Relaxed structures from a DFT study of AlCl3 adsorbed on α-cristobalite SiO2(101) with 4.9 OCH3 per nm²

They can include metastable forms and reference structures, such as a clean host or a free molecule. Learned potentials proposed many of the starting structures, and made any amorphous part.

A slab (AlC8Cl3H32O64Si32), relaxed in r2SCAN+rVV10 with the first 40 atoms held:
140
Lattice="12.8567 0 0 -2.0524 12.6918 0 0 0 31" pbc="T T F"
H 7.08 2.814 5
H 3.353 5.987 5
H -0.375 9.16 5
H 8.755 12.333 5
H 1.73 0.184 5.474
H 10.859 3.357 5.474
H 7.132 6.53 5.474
H 3.405 9.703 5.474
O 5.86 1.102 6.332
O 2.133 4.275 6.332
O 11.262 7.448 6.332
O 7.535 10.621 6.332
Si 6.589 2.542 6.355
Si 2.862 5.715 6.355
Si -0.866 8.888 6.355
Si 8.264 12.061 6.355
Si 2.254 0.294 6.843
O 9.267 0.518 6.773
Si 11.383 3.467 6.843
O 5.539 3.691 6.773
Si 7.656 6.64 6.843
O 1.812 6.864 6.773
Si 3.929 9.813 6.843
O 10.941 10.037 6.773
O 0 2.816 6.898
O 9.129 5.989 6.898
O 5.402 9.162 6.898
O 1.675 12.335 6.898
Si 5.232 0.017 7.345
O 2.383 1.84 7.29
Si 1.505 3.19 7.345
O 11.512 5.013 7.29
Si 10.634 6.363 7.345
O 7.785 8.186 7.29
Si 6.907 9.536 7.345
O 4.058 11.358 7.29
O 7.806 2.577 7.414
O 4.078 5.75 7.414
O 0.351 8.923 7.414
O 9.48 12.096 7.414
Si 9.104 1.714 7.844
Si 5.378 4.891 7.843
Si 1.652 8.064 7.847
Si 10.779 11.242 7.841
O 10.403 2.677 7.864
O 6.68 5.849 7.864
O 2.953 9.021 7.865
O -0.772 12.192 7.866
O 5.268 0.665 8.826
O 1.531 3.835 8.826
O 10.62 6.986 8.843
O 6.937 10.175 8.824
O 8.925 1.07 9.31
O 5.199 4.287 9.326
O 1.471 7.466 9.336
O 10.587 10.658 9.335
Si 4.743 0.43 10.333
O 0.203 2.166 10.322
Si 0.971 3.586 10.319
Si 6.376 9.943 10.315
Si 10.114 6.757 10.357
O 5.659 8.503 10.374
O 1.961 11.68 10.359
O 9.329 5.357 10.458
O 3.705 1.593 10.746
O -0.045 4.77 10.729
O 5.349 11.119 10.699
Si 9.56 1.262 10.786
Si 5.828 4.472 10.805
Si 2.089 7.643 10.821
O 9.089 7.937 10.806
Si -1.612 10.855 10.798
O 11.026 0.599 10.889
O 7.286 3.786 10.902
O 3.562 6.991 10.926
O -0.158 10.166 10.863
O 9.73 2.835 11.099
O 5.998 6.038 11.166
O 2.225 9.202 11.219
O -1.462 12.402 11.217
Si 12.52 1.034 11.345
O 7.63 10.036 11.34
Si 1.347 10.555 11.328
O 5.971 0.496 11.379
O 2.198 3.635 11.369
Si 8.802 4.125 11.358
O 11.358 6.839 11.377
Si 5.079 7.355 11.36
O 8.55 0.573 11.84
Si 3.507 2.803 11.809
O 4.821 3.748 11.836
Si -0.218 5.957 11.821
Si 8.93 9.215 11.764
O 10.262 10.098 11.843
Si 5.202 12.294 11.804
O 1.109 6.885 11.857
O 12.582 1.642 12.835
O 1.377 11.145 12.834
O 8.889 4.504 12.928
H 7.906 6.794 12.93
O 5.215 7.802 12.901
O 4.992 11.572 13.225
O 3.223 2.285 13.311
O -0.545 5.415 13.303
H 9.633 6.827 13.44
O 8.676 8.688 13.35
H 3.975 9.351 13.519
C 8.637 7.231 13.6
H 4.259 0.535 13.714
H 10.41 3.298 13.687
H 0.786 3.862 13.704
H 3.287 7.708 13.681
H -0.275 10.244 13.744
C 4.196 8.311 13.762
C 9.403 3.636 13.94
C 0.779 10.46 13.935
H -1.57 12.686 13.877
C 0.262 1.054 14.022
H 5.162 2.041 14.037
C 4.18 1.56 14.08
H 8.751 2.769 14.072
H 1.302 9.521 14.14
Cl 8.423 11.707 14.127
C 0.409 4.781 14.155
H 1.177 1.581 14.286
H 1.247 5.453 14.361
H 7.674 0.379 14.534
C 5.026 12.155 14.521
H 8.318 7.093 14.629
H 12.38 1.148 14.817
H 4.574 8.254 14.781
H 0.849 11.106 14.81
H 9.437 4.203 14.87
Al 8.709 9.759 14.886
H 4.009 12.373 14.853
H 3.838 1.551 15.115
H -0.095 4.543 15.09
H 5.483 11.438 15.203
Cl 10.616 9.37 15.713
Cl 7.107 9.081 16.09

A slab (AlC8Cl3H32O64Si32), relaxed in r2SCAN+rVV10 with the first 40 atoms held:
140
Lattice="12.8567 0 0 -2.0524 12.6918 0 0 0 31" pbc="T T F"
H 7.08 2.814 5
H 3.353 5.987 5
H -0.375 9.16 5
H 8.755 12.333 5
H 1.73 0.184 5.474
H 10.859 3.357 5.474
H 7.132 6.53 5.474
H 3.405 9.703 5.474
O 5.86 1.102 6.332
O 2.133 4.275 6.332
O 11.262 7.448 6.332
O 7.535 10.621 6.332
Si 6.589 2.542 6.355
Si 2.862 5.715 6.355
Si -0.866 8.888 6.355
Si 8.264 12.061 6.355
Si 2.254 0.294 6.843
O 9.267 0.518 6.773
Si 11.383 3.467 6.843
O 5.539 3.691 6.773
Si 7.656 6.64 6.843
O 1.812 6.864 6.773
Si 3.929 9.813 6.843
O 10.941 10.037 6.773
O 0 2.816 6.898
O 9.129 5.989 6.898
O 5.402 9.162 6.898
O 1.675 12.335 6.898
Si 5.232 0.017 7.345
O 2.383 1.84 7.29
Si 1.505 3.19 7.345
O 11.512 5.013 7.29
Si 10.634 6.363 7.345
O 7.785 8.186 7.29
Si 6.907 9.536 7.345
O 4.058 11.358 7.29
O 7.806 2.577 7.414
O 4.078 5.75 7.414
O 0.351 8.923 7.414
O 9.48 12.096 7.414
Si 9.106 1.722 7.842
Si 5.376 4.887 7.845
Si 1.65 8.063 7.842
Si 10.78 11.237 7.847
O 10.409 2.674 7.866
O 6.674 5.851 7.863
O 2.951 9.024 7.865
O -0.774 12.193 7.866
O 5.234 0.669 8.829
O 1.525 3.861 8.807
O 10.676 7.007 8.827
O 6.909 10.15 8.844
O 8.93 1.13 9.336
O 5.206 4.235 9.309
O 1.472 7.45 9.322
O 10.596 10.643 9.336
Si 4.744 0.422 10.347
Si 1.056 3.6 10.325
O 9.385 5.311 10.315
Si 10.14 6.736 10.326
O 0.399 2.125 10.374
Si 6.432 9.908 10.364
O 2.011 11.653 10.396
O 5.655 8.508 10.483
O 11.088 0.649 10.817
Si 9.623 1.317 10.787
O 7.342 3.751 10.842
Si 5.871 4.409 10.774
O -0.024 4.711 10.771
Si 2.124 7.6 10.793
O 9.113 7.905 10.753
O -0.125 10.133 10.84
Si -1.602 10.79 10.807
O 5.407 11.086 10.81
O 3.71 1.543 10.855
O 3.595 6.939 10.851
O 6.037 5.982 11.097
O 9.759 2.861 11.217
O 2.277 9.16 11.195
O -1.461 12.338 11.242
O 6.033 0.511 11.329
Si 12.588 1.013 11.325
O 2.338 3.745 11.285
Si 8.828 4.182 11.329
Si 1.377 10.498 11.322
O 11.369 6.782 11.375
Si 5.099 7.265 11.353
O 7.691 10.003 11.366
O 8.663 0.543 11.846
O 4.899 3.7 11.844
Si -0.192 5.931 11.826
O 1.139 6.858 11.83
Si 8.957 9.108 11.827
Si 5.269 12.367 11.764
Si 3.538 2.822 11.85
O 10.304 10.009 11.853
O 12.589 1.607 12.827
O 8.862 4.78 12.823
O 1.434 11.035 12.846
O 5.135 7.621 12.93
H 4.243 9.935 12.877
O 3.107 2.43 13.34
O -0.463 5.43 13.334
O 8.619 8.592 13.315
O 5.005 11.821 13.346
H 5.965 9.957 13.399
H 4.058 0.594 13.641
C 4.968 10.357 13.562
H 10.925 0.724 13.729
H 0.642 3.705 13.722
H 6.667 6.429 13.693
H 9.836 6.953 13.724
C 11.981 0.923 13.922
H 9.562 3.111 13.872
C 5.651 6.745 13.939
H -0.164 10.178 13.867
C 0.922 10.284 13.946
C 9.396 4.181 14.008
H 5.014 5.864 14.047
H 1.375 9.289 13.985
C 3.373 1.283 14.134
C 0.514 4.72 14.103
H 1.477 5.236 14.081
H 10.437 12.667 14.12
Cl 6.749 2.111 14.191
H 10.341 4.667 14.249
C 9.558 7.916 14.153
H 2.43 0.762 14.318
H 10.456 8.523 14.294
H 4.648 10.196 14.588
H 12.061 1.561 14.801
H 8.678 4.321 14.814
Al 7.125 0.162 14.911
H 5.662 7.298 14.877
H 1.169 10.823 14.858
H 3.809 1.602 15.079
H 0.155 4.681 15.131
H 9.081 7.758 15.119
Cl 7.008 12.495 15.676
Cl 3.541 12.079 16.153

A slab (AlC8Cl3H32O64Si32), relaxed in r2SCAN+rVV10 with the first 40 atoms held:
140
Lattice="12.8567 0 0 -2.0524 12.6918 0 0 0 31" pbc="T T F"
H 7.08 2.814 5
H 3.353 5.987 5
H -0.375 9.16 5
H 8.755 12.333 5
H 1.73 0.184 5.474
H 10.859 3.357 5.474
H 7.132 6.53 5.474
H 3.405 9.703 5.474
O 5.86 1.102 6.332
O 2.133 4.275 6.332
O 11.262 7.448 6.332
O 7.535 10.621 6.332
Si 6.589 2.542 6.355
Si 2.862 5.715 6.355
Si -0.866 8.888 6.355
Si 8.264 12.061 6.355
Si 2.254 0.294 6.843
O 9.267 0.518 6.773
Si 11.383 3.467 6.843
O 5.539 3.691 6.773
Si 7.656 6.64 6.843
O 1.812 6.864 6.773
Si 3.929 9.813 6.843
O 10.941 10.037 6.773
O 0 2.816 6.898
O 9.129 5.989 6.898
O 5.402 9.162 6.898
O 1.675 12.335 6.898
Si 5.232 0.017 7.345
O 2.383 1.84 7.29
Si 1.505 3.19 7.345
O 11.512 5.013 7.29
Si 10.634 6.363 7.345
O 7.785 8.186 7.29
Si 6.907 9.536 7.345
O 4.058 11.358 7.29
O 7.806 2.577 7.414
O 4.078 5.75 7.414
O 0.351 8.923 7.414
O 9.48 12.096 7.414
Si 9.106 1.723 7.841
Si 5.375 4.887 7.843
Si 1.646 8.063 7.841
Si 10.781 11.237 7.847
O 10.411 2.672 7.864
O 6.674 5.85 7.866
O 2.953 9.017 7.867
O -0.773 12.192 7.865
O 5.268 0.658 8.832
O 1.543 3.85 8.817
O 10.68 7.013 8.823
O 6.909 10.124 8.857
O 8.916 1.144 9.335
O 5.188 4.233 9.306
O 1.424 7.463 9.32
O 10.6 10.643 9.336
Si 4.757 0.376 10.336
O 0.382 2.08 10.31
Si 1.043 3.552 10.322
O 9.418 5.267 10.269
Si 10.144 6.708 10.315
O 2.041 11.597 10.339
Si 6.436 9.875 10.378
O 5.657 8.474 10.506
O 11.066 0.649 10.805
Si 9.607 1.328 10.787
O 3.701 1.489 10.811
Si 5.837 4.386 10.777
O -0.028 4.665 10.777
O 3.548 6.903 10.785
Si 2.079 7.576 10.789
O 9.101 7.86 10.753
Si -1.613 10.784 10.814
O 5.407 11.053 10.816
O 7.317 3.754 10.851
O -0.128 10.145 10.858
O 5.964 5.951 11.149
O 9.732 2.866 11.235
O 2.243 9.124 11.239
Si 12.565 1.012 11.31
O 2.295 3.64 11.336
Si 8.807 4.194 11.319
Si 5.03 7.249 11.338
Si 1.382 10.495 11.315
O -1.497 12.326 11.268
O 6.016 0.461 11.363
O 11.369 6.75 11.366
O 7.684 9.947 11.393
O 8.655 0.524 11.824
Si 3.53 2.737 11.842
O 4.888 3.624 11.836
Si -0.211 5.881 11.836
O 1.127 6.807 11.835
Si 8.965 9.06 11.836
O 10.301 9.974 11.841
Si 5.277 12.335 11.771
O 12.574 1.667 12.781
O 8.856 4.833 12.792
H 4.106 10.037 12.788
O 1.482 11.112 12.807
O 4.974 7.637 12.91
O 3.182 2.279 13.341
O -0.499 5.39 13.339
O 8.681 8.528 13.327
O 5.076 11.802 13.364
H 7.513 6.224 13.524
H 5.757 9.828 13.466
C 4.812 10.356 13.546
H 6.939 4.532 13.556
H 0.659 3.699 13.725
C 7.806 5.185 13.685
H 4.706 5.72 13.707
H 4.274 0.556 13.766
H 3.308 6.812 13.837
H 11.89 0.01 13.868
C 11.872 1.104 13.892
H 10.834 1.443 13.894
C 4.4 6.756 13.876
H 10.005 7.011 13.872
H 1.271 9.401 13.986
H -0.117 10.52 13.993
C 0.974 10.455 13.967
C 0.448 4.685 14.143
C 4.055 1.537 14.195
H 1.382 5.249 14.226
C 9.686 8.003 14.198
H 10.553 8.668 14.229
H 4.988 2.079 14.363
Cl 7.861 1.993 14.527
H 4.379 10.236 14.536
H 8.177 5.061 14.702
H 12.36 1.444 14.805
H 1.385 10.958 14.841
H 4.742 7.072 14.861
Al 5.593 12.634 14.97
H 3.548 1.399 15.148
H 0.013 4.572 15.136
H 9.252 7.939 15.195
Cl 7.378 11.618 15.468
Cl 3.97 12.24 16.276

A slab (AlC8Cl3H32O64Si32), relaxed in r2SCAN+rVV10 with the first 40 atoms held:
140
Lattice="12.8567 0 0 -2.0524 12.6918 0 0 0 31" pbc="T T F"
H 7.08 2.814 5
H 3.353 5.987 5
H -0.375 9.16 5
H 8.755 12.333 5
H 1.73 0.184 5.474
H 10.859 3.357 5.474
H 7.132 6.53 5.474
H 3.405 9.703 5.474
O 5.86 1.102 6.332
O 2.133 4.275 6.332
O 11.262 7.448 6.332
O 7.535 10.621 6.332
Si 6.589 2.542 6.355
Si 2.862 5.715 6.355
Si -0.866 8.888 6.355
Si 8.264 12.061 6.355
Si 2.254 0.294 6.843
O 9.267 0.518 6.773
Si 11.383 3.467 6.843
O 5.539 3.691 6.773
Si 7.656 6.64 6.843
O 1.812 6.864 6.773
Si 3.929 9.813 6.843
O 10.941 10.037 6.773
O 0 2.816 6.898
O 9.129 5.989 6.898
O 5.402 9.162 6.898
O 1.675 12.335 6.898
Si 5.232 0.017 7.345
O 2.383 1.84 7.29
Si 1.505 3.19 7.345
O 11.512 5.013 7.29
Si 10.634 6.363 7.345
O 7.785 8.186 7.29
Si 6.907 9.536 7.345
O 4.058 11.358 7.29
O 7.806 2.577 7.414
O 4.078 5.75 7.414
O 0.351 8.923 7.414
O 9.48 12.096 7.414
Si 9.104 1.714 7.844
Si 5.377 4.89 7.842
Si 1.651 8.064 7.847
Si 10.78 11.241 7.842
O 10.402 2.678 7.863
O 6.678 5.851 7.865
O 2.954 9.02 7.866
O -0.773 12.193 7.866
O 5.253 0.688 8.807
O 1.547 3.834 8.827
O 10.635 6.977 8.844
O 6.907 10.186 8.83
O 8.933 1.062 9.309
O 5.198 4.274 9.32
O 1.468 7.47 9.336
O 10.605 10.651 9.337
Si 4.782 0.427 10.325
O 0.254 2.139 10.314
Si 1.01 3.564 10.325
Si 6.416 9.942 10.348
Si 10.158 6.737 10.364
O 5.733 8.483 10.402
O 2.073 11.643 10.37
O 9.378 5.338 10.483
O 11.068 0.579 10.844
Si 9.598 1.238 10.774
O 3.702 1.538 10.77
O 7.321 3.763 10.849
Si 5.851 4.425 10.791
O -0.017 4.733 10.751
O 3.601 6.96 10.844
Si 2.124 7.617 10.809
O 9.134 7.916 10.81
O -0.096 10.17 10.82
Si -1.56 10.838 10.788
O 5.384 11.065 10.855
O 9.765 2.812 11.095
O 6.005 5.986 11.189
O 2.265 9.165 11.242
O -1.424 12.382 11.22
O 6.062 0.572 11.287
Si 12.553 1.011 11.33
Si 5.104 7.323 11.324
O 7.707 10.031 11.329
Si 1.406 10.534 11.325
O 2.239 3.609 11.375
Si 8.825 4.093 11.352
O 11.417 6.83 11.366
O 8.623 0.533 11.844
Si 3.534 2.758 11.825
O 4.865 3.685 11.83
Si -0.174 5.935 11.826
Si 8.994 9.196 11.765
O 10.335 10.065 11.847
O 1.172 6.837 11.854
Si 5.213 12.343 11.851
O 12.589 1.614 12.822
O 1.412 11.133 12.824
O 8.859 4.449 12.929
H 7.971 6.762 12.88
O 5.165 7.849 12.851
O 3.263 2.256 13.333
O -0.514 5.416 13.313
O 8.73 8.65 13.346
O 4.791 11.951 13.343
H 9.696 6.789 13.394
C 8.699 7.186 13.563
H 5.728 10.106 13.633
H 4.378 0.538 13.722
H 10.389 3.255 13.693
H 0.731 3.793 13.713
H -0.266 10.288 13.735
C 9.373 3.572 13.938
H 3.602 6.908 13.855
C 4.679 7.078 13.949
C 0.796 10.46 13.922
H -1.647 12.631 13.879
C 0.252 1.012 14.011
H 8.736 2.691 14.046
H 5.189 6.111 14.003
C 4.242 1.551 14.104
H 5.201 2.074 14.086
H 1.282 9.499 14.114
C 5.015 10.777 14.111
C 0.423 4.742 14.154
H 4.066 10.249 14.228
Cl 8.396 11.63 14.192
H 1.201 1.487 14.257
H 1.305 5.365 14.324
H 8.384 7.023 14.589
H 12.388 1.162 14.813
H 0.898 11.093 14.803
H 9.384 4.126 14.876
H 4.881 7.637 14.861
Al 8.789 9.685 14.911
H 3.88 1.508 15.131
H -0.068 4.554 15.108
H 5.401 11.066 15.087
Cl 10.729 9.343 15.673
Cl 7.266 8.897 16.154

A slab (AlC8Cl3H32O64Si32), relaxed in r2SCAN+rVV10 with the first 40 atoms held:
140
Lattice="12.8567 0 0 -2.0524 12.6918 0 0 0 31" pbc="T T F"
H 7.08 2.814 5
H 3.353 5.987 5
H -0.375 9.16 5
H 8.755 12.333 5
H 1.73 0.184 5.474
H 10.859 3.357 5.474
H 7.132 6.53 5.474
H 3.405 9.703 5.474
O 5.86 1.102 6.332
O 2.133 4.275 6.332
O 11.262 7.448 6.332
O 7.535 10.621 6.332
Si 6.589 2.542 6.355
Si 2.862 5.715 6.355
Si -0.866 8.888 6.355
Si 8.264 12.061 6.355
Si 2.254 0.294 6.843
O 9.267 0.518 6.773
Si 11.383 3.467 6.843
O 5.539 3.691 6.773
Si 7.656 6.64 6.843
O 1.812 6.864 6.773
Si 3.929 9.813 6.843
O 10.941 10.037 6.773
O 0 2.816 6.898
O 9.129 5.989 6.898
O 5.402 9.162 6.898
O 1.675 12.335 6.898
Si 5.232 0.017 7.345
O 2.383 1.84 7.29
Si 1.505 3.19 7.345
O 11.512 5.013 7.29
Si 10.634 6.363 7.345
O 7.785 8.186 7.29
Si 6.907 9.536 7.345
O 4.058 11.358 7.29
O 7.806 2.577 7.414
O 4.078 5.75 7.414
O 0.351 8.923 7.414
O 9.48 12.096 7.414
Si 5.376 4.892 7.85
Si 1.645 8.065 7.841
Si 10.777 11.236 7.841
Si 9.105 1.723 7.858
O 10.415 2.667 7.861
O 6.68 5.848 7.864
O 2.954 9.015 7.867
O -0.775 12.188 7.87
O 5.246 0.647 8.831
O 1.555 3.787 8.841
O 10.716 7.009 8.821
O 6.946 10.146 8.851
O 5.166 4.322 9.342
O 1.393 7.481 9.321
O 10.544 10.621 9.318
O 8.916 1.187 9.371
O 9.423 5.132 10.092
Si 10.119 6.576 10.249
Si 4.667 0.358 10.309
O 0.231 2.06 10.316
Si 0.97 3.502 10.317
O 5.581 8.427 10.257
Si 6.356 9.839 10.323
O 1.854 11.618 10.27
O 3.639 1.521 10.741
O -0.073 4.68 10.666
O 8.995 7.679 10.663
Si 5.75 4.481 10.844
Si 1.985 7.612 10.814
Si -1.717 10.73 10.812
O 5.373 11.019 10.789
Si 9.47 1.337 10.89
O 7.234 3.868 10.921
O 3.448 6.938 10.866
O -0.236 10.106 10.893
O 10.946 0.69 11.004
Si 8.751 4.269 11.31
O 5.838 6.033 11.294
Si 4.941 7.374 11.304
O 2.138 9.16 11.269
Si 1.274 10.527 11.309
O -1.642 12.264 11.296
O 5.886 0.368 11.363
Si 12.489 0.991 11.37
O 9.561 2.868 11.397
O 2.156 3.555 11.411
O 11.256 6.646 11.393
O 7.568 9.751 11.417
Si 8.888 8.882 11.7
Si 3.469 2.714 11.832
O 4.775 3.667 11.834
Si -0.265 5.823 11.8
O 1.002 6.836 11.829
O 10.168 9.852 11.785
Si 5.132 12.238 11.836
O 8.497 0.487 11.859
O 8.867 5.188 12.608
O 4.934 8.113 12.744
O 1.339 11.213 12.771
O -0.172 1.598 12.857
O 8.753 8.145 13.219
O 3.219 2.166 13.328
O -0.491 5.196 13.256
O 4.801 11.713 13.327
H 3.041 8.03 13.589
H 1.195 0.365 13.819
H 4.543 0.628 13.8
C 4.064 7.707 13.8
H 0.879 3.778 13.896
Al 8.681 6.305 13.877
H 4.084 6.624 13.941
H 5.984 10.109 13.887
C 0.227 0.838 13.993
H 10.225 1.592 13.993
H 10.368 3.367 14.048
H 0.907 9.543 13.956
H 8.414 10.071 13.956
C 1.406 10.516 14.008
C 4.258 1.623 14.148
H 5.137 2.271 14.144
H 12.339 0.072 14.235
C 0.507 4.766 14.173
H 1.345 5.469 14.198
C 5.757 11.132 14.2
H 6.674 11.73 14.227
C 8.768 9.113 14.33
H 2.452 10.372 14.289
C 9.999 2.486 14.566
Cl 8.221 2.612 14.715
H 4.409 8.179 14.719
H 9.785 9.185 14.704
H 0.313 1.524 14.835
Cl 6.792 6.26 14.826
H 0.913 11.123 14.768
H 8.093 8.74 15.097
H 3.871 1.557 15.165
H 0.046 4.727 15.16
H 5.329 11.115 15.203
Cl 10.24 6.361 15.31
H 10.414 2.424 15.568

A slab (C8H32O64Si32), relaxed in r2SCAN+rVV10 with the first 40 atoms held:
136
Lattice="12.8567 0 0 -2.0524 12.6918 0 0 0 27" pbc="T T F"
H 7.08 2.814 5
H 3.353 5.987 5
H -0.375 9.16 5
H 8.755 12.333 5
H 1.73 0.184 5.474
H 10.859 3.357 5.474
H 7.132 6.53 5.474
H 3.405 9.703 5.474
O 5.86 1.102 6.332
O 2.133 4.275 6.332
O 11.262 7.448 6.332
O 7.535 10.621 6.332
Si 6.589 2.542 6.355
Si 2.862 5.715 6.355
Si -0.866 8.888 6.355
Si 8.264 12.061 6.355
Si 2.254 0.294 6.843
O 9.267 0.518 6.773
Si 11.383 3.467 6.843
O 5.539 3.691 6.773
Si 7.656 6.64 6.843
O 1.812 6.864 6.773
Si 3.929 9.813 6.843
O 10.941 10.037 6.773
O 0 2.816 6.898
O 9.129 5.989 6.898
O 5.402 9.162 6.898
O 1.675 12.335 6.898
Si 5.232 0.017 7.345
O 2.383 1.84 7.29
Si 1.505 3.19 7.345
O 11.512 5.013 7.29
Si 10.634 6.363 7.345
O 7.785 8.186 7.29
Si 6.907 9.536 7.345
O 4.058 11.358 7.29
O 7.806 2.577 7.414
O 4.078 5.75 7.414
O 0.351 8.923 7.414
O 9.48 12.096 7.414
Si 9.104 1.716 7.843
Si 5.378 4.891 7.847
Si 1.647 8.064 7.841
Si 10.779 11.238 7.84
O 10.406 2.674 7.865
O 6.679 5.849 7.865
O 2.953 9.017 7.867
O -0.775 12.193 7.865
O 5.267 0.654 8.83
O 1.546 3.832 8.827
O 10.652 6.995 8.836
O 6.946 10.163 8.837
O 8.912 1.093 9.318
O 5.196 4.296 9.336
O 1.424 7.464 9.321
O 10.582 10.628 9.317
Si 4.732 0.379 10.326
O 0.22 2.138 10.292
Si 0.988 3.559 10.315
O 9.354 5.309 10.341
Si 10.12 6.732 10.339
O 5.676 8.46 10.341
Si 6.42 9.896 10.339
O 1.948 11.631 10.325
O -0.041 4.722 10.739
Si 9.552 1.256 10.793
O 3.687 1.528 10.754
Si 5.808 4.444 10.826
O 3.538 6.939 10.816
Si 2.067 7.608 10.793
O 9.093 7.895 10.785
O -0.165 10.122 10.846
Si -1.628 10.804 10.786
O 5.379 11.051 10.768
O 11.022 0.592 10.869
O 7.283 3.796 10.916
O 9.697 2.818 11.174
O 2.221 9.157 11.227
O -1.462 12.364 11.171
Si 12.532 0.998 11.291
Si 8.808 4.157 11.328
O 5.924 5.999 11.262
Si 5.028 7.345 11.299
Si 1.339 10.51 11.305
O 5.961 0.433 11.373
O 2.205 3.585 11.378
O 11.351 6.774 11.382
O 7.637 9.937 11.4
O 8.577 0.506 11.838
Si 3.499 2.733 11.822
O 4.822 3.669 11.842
Si -0.219 5.913 11.824
O 1.114 6.84 11.845
O 10.248 10.082 11.837
Si 5.197 12.267 11.825
Si 8.958 9.111 11.85
O -0.239 1.578 12.801
O 8.925 4.691 12.85
O 5.003 7.964 12.799
O 1.384 11.114 12.807
H 7.643 6.943 13.144
O 3.214 2.206 13.322
O -0.493 5.368 13.318
O 4.912 11.76 13.332
O 8.866 8.626 13.382
H 4.349 0.508 13.728
H 0.656 3.678 13.712
H 3.41 6.997 13.727
H 1.024 0.291 13.834
H 10.3 3.418 13.753
H 5.963 10.021 13.754
C 0.046 0.768 13.938
C 4.464 7.239 13.896
C 8.04 7.602 13.918
C 9.335 3.889 13.953
H 1.977 9.531 14.016
H 0.219 9.826 13.961
C 1.204 10.304 13.962
H 12.137 -0.001 14.076
C 4.196 1.522 14.102
H 5.15 2.057 14.088
C 0.486 4.685 14.097
H 1.436 5.229 14.1
H 5.018 6.31 14.065
C 5.877 11.052 14.105
H 6.858 11.532 14.051
H 8.592 3.116 14.17
H 7.211 8.054 14.466
H 8.644 7.002 14.599
H 0.059 1.419 14.812
H 9.434 4.544 14.818
H 4.543 7.867 14.785
H 1.286 10.949 14.837
H 3.828 1.48 15.127
H 0.11 4.625 15.119
H 5.538 11.055 15.141
